Relaxed structures: Pm-3m SrHg(110) on F-43m InSb(110)

4 cells of SrHg(110) on 3 of InSb(110), with [001] along [1-1-2]; the film is strained by +1.2% and +1.2% in the plane and −0.5% along its normal. The learned potential PET-MAD placed the film on the substrate, for up to three pairs of terminations. DFT then relaxed up to 6 Å on each side of the interface, with the rest of the substrate held and the rest of the film rigid, and the same atoms of each slab alone.

The interface (20 Hg, 30 In, 30 Sb and 20 Sr atoms), relaxed in r2SCAN+rVV10:
100
Lattice="4.6157 6.5275 0 -9.2313 6.5275 0 0 0 48" pbc="T T F"
Sb -4.616 5.098 6.657
Sb 0 5.098 6.657
Sb -4.616 11.625 6.657
In -2.311 3.734 7.474
In 2.305 3.734 7.474
In -2.311 10.262 7.474
In -4.609 6.472 9.158
In 0.006 6.472 9.158
In -4.609 13 9.158
Sb -6.917 8.11 9.252
Sb -2.302 8.11 9.252
Sb 2.314 8.11 9.252
In -2.308 3.264 11.526
In 2.308 3.264 11.526
Sb -4.616 4.896 11.526
Sb 0 4.896 11.526
In -2.308 9.791 11.526
Sb -4.616 11.423 11.526
In 0 0 13.834
Sb -2.308 1.632 13.834
In -4.616 6.527 13.834
In 0 6.527 13.834
Sb -6.924 8.159 13.834
Sb -2.308 8.159 13.834
In -2.308 3.264 16.142
In 2.308 3.264 16.142
Sb -4.616 4.896 16.142
Sb 0 4.896 16.142
In -2.308 9.791 16.142
Sb -4.616 11.423 16.142
In 0 0 18.45
Sb -2.308 1.632 18.45
In -4.616 6.527 18.45
In 0 6.527 18.45
Sb -6.924 8.159 18.45
Sb -2.308 8.159 18.45
In -2.308 3.264 20.757
In 2.308 3.264 20.757
Sb -4.616 4.896 20.757
Sb 0 4.896 20.757
In -2.308 9.791 20.757
Sb -4.616 11.423 20.757
In 0 0 23.065
Sb -2.308 1.632 23.065
In -4.616 6.527 23.065
In 0 6.527 23.065
Sb -6.924 8.159 23.065
Sb -2.308 8.159 23.065
In -2.23 9.947 25.197
Sb -4.668 11.33 25.227
In 2.179 3.25 25.364
In -2.299 3.161 25.472
Sb -4.529 5.008 25.475
Sb -0.075 4.964 25.453
Sb -2.35 8.576 27.612
Sb -7.085 8.275 27.738
In -4.335 12.572 27.693
In -4.643 6.81 27.791
Sb 2.376 7.954 27.826
In -0.311 6.46 27.926
Sr -4.44 3.687 29.029
Sr 2.313 4.595 29.421
Sr 0.015 1.267 30.349
Hg -1.208 4.376 30.278
Hg -3.558 10.924 30.266
Hg -5.794 6.467 30.504
Sr -2.617 7.431 30.505
Hg 0.922 7.382 30.629
Hg 3.073 5.957 32.829
Sr -5.166 9.179 32.932
Sr -2.733 2.737 32.992
Hg -1.518 9.217 33.045
Sr -0.31 5.809 33.106
Hg -3.972 5.867 33.081
Hg 0.705 2.613 33.188
Sr -7.375 5.788 33.153
Sr -0.425 0.972 35.764
Sr -5.04 4.236 35.764
Hg -1.579 4.236 35.764
Sr 1.883 4.236 35.764
Hg -6.194 7.5 35.764
Sr -2.733 7.5 35.764
Hg 0.729 7.5 35.764
Hg -3.887 10.764 35.764
Sr -2.731 2.603 38.502
Sr -7.347 5.867 38.502
Sr -0.423 5.867 38.502
Sr -5.039 9.131 38.502
Hg 0.73 2.604 38.585
Hg -3.886 5.867 38.585
Hg 3.038 5.867 38.585
Hg -1.578 9.131 38.585
Hg -1.581 4.229 41.171
Hg -6.197 7.492 41.171
Hg 0.727 7.492 41.171
Hg -3.889 10.756 41.171
Sr -0.425 0.969 41.329
Sr -5.04 4.232 41.329
Sr 1.883 4.232 41.329
Sr -2.733 7.496 41.329

The strained slab of Pm-3m SrHg(110) alone (20 Hg and 20 Sr atoms), relaxed in r2SCAN+rVV10:
40
Lattice="4.6157 6.5275 0 -9.2313 6.5275 0 0 0 25.6" pbc="T T F"
Sr -0.413 0.981 7.315
Sr -5.028 4.244 7.315
Sr 1.895 4.244 7.315
Sr -2.72 7.508 7.315
Hg -1.566 4.244 7.546
Hg -6.182 7.508 7.546
Hg 0.741 7.508 7.546
Hg -3.874 10.771 7.546
Hg 0.741 2.614 10.01
Hg -3.875 5.877 10.01
Hg 3.049 5.877 10.01
Hg -1.567 9.141 10.01
Sr -2.721 2.613 10.132
Sr -7.337 5.877 10.132
Sr -0.413 5.877 10.132
Sr -5.029 9.141 10.132
Sr -0.414 0.982 12.799
Sr -5.029 4.246 12.799
Hg -1.568 4.246 12.799
Sr 1.894 4.246 12.799
Hg -6.183 7.51 12.799
Sr -2.722 7.51 12.799
Hg 0.74 7.51 12.799
Hg -3.876 10.773 12.799
Sr -2.72 2.613 15.537
Sr -7.336 5.877 15.537
Sr -0.412 5.877 15.537
Sr -5.028 9.141 15.537
Hg 0.741 2.613 15.619
Hg -3.875 5.877 15.619
Hg 3.049 5.877 15.619
Hg -1.567 9.141 15.619
Hg -1.57 4.238 18.205
Hg -6.186 7.502 18.205
Hg 0.738 7.502 18.205
Hg -3.878 10.766 18.205
Sr -0.414 0.978 18.363
Sr -5.029 4.242 18.363
Sr 1.894 4.242 18.363
Sr -2.722 7.506 18.363
